Relaxed crystal structures

TaBr4Cl (P-1), relaxed in r2SCAN:
{"group": "P-1", "cell": {"a": 6.731, "b": 7.231, "c": 9.74, "alpha": 109.89, "beta": 90.06, "gamma": 116.11}, "sites": [["Ta", "2i", 0.1026, 0.2196, 0.2226], ["Br", "2i", 0.1206, 0.6213, 0.8458], ["Br", "2i", 0.2362, 0.1829, 0.956], ["Br", "2i", 0.3006, 0.0107, 0.2462], ["Br", "2i", 0.4335, 0.5772, 0.3355], ["Cl", "2i", 0.0666, 0.8184, 0.5801]]}

TaIBr4 (Pmmn), relaxed in r2SCAN:
{"group": "Pmmn", "origin": 2, "cell": {"a": 8.653, "b": 7.966, "c": 7.296}, "sites": [["Ta", "2a", 0.25, 0.25, 0.1561], ["I", "2a", 0.25, 0.25, 0.7959], ["Br", "4e", 0.25, -0.0169, 0.3164], ["Br", "4f", 0.5364, 0.25, 0.1621]]}

TaIBr4 (P-1), relaxed in r2SCAN:
{"group": "P-1", "cell": {"a": 6.751, "b": 7.595, "c": 10.182, "alpha": 109.07, "beta": 89.79, "gamma": 117.12}, "sites": [["Ta", "2i", 0.0994, 0.2059, 0.2119], ["Br", "2i", 0.1068, 0.6325, 0.858], ["Br", "2i", 0.2432, 0.1717, 0.9575], ["Br", "2i", 0.285, 0.0004, 0.2374], ["Br", "2i", 0.4424, 0.5438, 0.3165], ["I", "2i", 0.0985, 0.8235, 0.5666]]}

TaIBr4 (P-1), relaxed in HSEsol:
{"group": "P-1", "cell": {"a": 6.725, "b": 7.584, "c": 10.005, "alpha": 109.29, "beta": 89.6, "gamma": 117.36}, "sites": [["Ta", "2i", 0.1013, 0.2066, 0.2134], ["Br", "2i", 0.1047, 0.6349, 0.8577], ["Br", "2i", 0.242, 0.1698, 0.957], ["Br", "2i", 0.2836, 0.0007, 0.238], ["Br", "2i", 0.4445, 0.5431, 0.3179], ["I", "2i", 0.0975, 0.8235, 0.5633]]}

TaIBr4 (Pmmn), relaxed in HSEsol:
{"group": "Pmmn", "origin": 2, "cell": {"a": 8.634, "b": 7.916, "c": 7.401}, "sites": [["Ta", "2a", 0.25, 0.25, 0.1421], ["I", "2a", 0.25, 0.25, 0.7882], ["Br", "4e", 0.25, -0.0134, 0.3041], ["Br", "4f", 0.5343, 0.25, 0.1429]]}
